Relaxed structures: Fm-3m YB12(111) on Fd-3m LaRh2(111)

1 cell of YB12(111) on 1 of LaRh2(111), with [1-10] along [10-1]; the film is strained by +1.9% and +1.9% in the plane and −0.2% along its normal. The learned potential PET-MAD placed the film on the substrate, for up to three pairs of terminations. DFT then relaxed up to 6 Å on each side of the interface, with the rest of the substrate held and the rest of the film rigid, and the same atoms of each slab alone.

The strained slab of Fm-3m YB12(111) alone (36 B and 3 Y atoms), relaxed in r2SCAN+rVV10:
39
Lattice="5.3938 0 0 -2.6969 4.6712 0 0 0 25.6" pbc="T T F"
B 1.802 0.13 7.168
B 3.58 0.137 7.169
B 0.913 1.552 7.185
B 4.464 1.559 7.187
B -1.303 3.167 7.339
B 1.263 3.165 7.323
B -0.012 0.991 8.7
B -1.832 4.115 8.699
B 1.81 4.111 8.693
Y 2.685 1.58 9.345
B -0.01 2.042 10.073
B -0.903 3.615 10.079
B 0.89 3.614 10.072
B 1.777 0.003 11.527
B 3.596 0.007 11.527
B 0.903 1.525 11.525
B 4.479 1.525 11.528
B 1.809 3.102 11.523
B 3.567 3.097 11.525
B -0.915 2.579 12.986
B 0.899 2.58 12.986
B -0.009 4.149 12.989
Y 2.688 4.659 13.683
B 2.688 0.503 14.365
B 1.785 2.07 14.363
B 3.592 2.069 14.361
B -0.885 1.543 15.809
B 0.866 1.543 15.812
B -1.794 3.118 15.819
B 1.771 3.118 15.82
B -0.918 4.636 15.819
B 0.895 4.636 15.82
B 1.812 1.042 17.272
B 3.565 1.049 17.272
B 2.685 2.562 17.277
Y -0.014 3.105 17.945
B 0.794 0.454 18.446
B 4.586 0.457 18.444
B 2.688 3.741 18.451
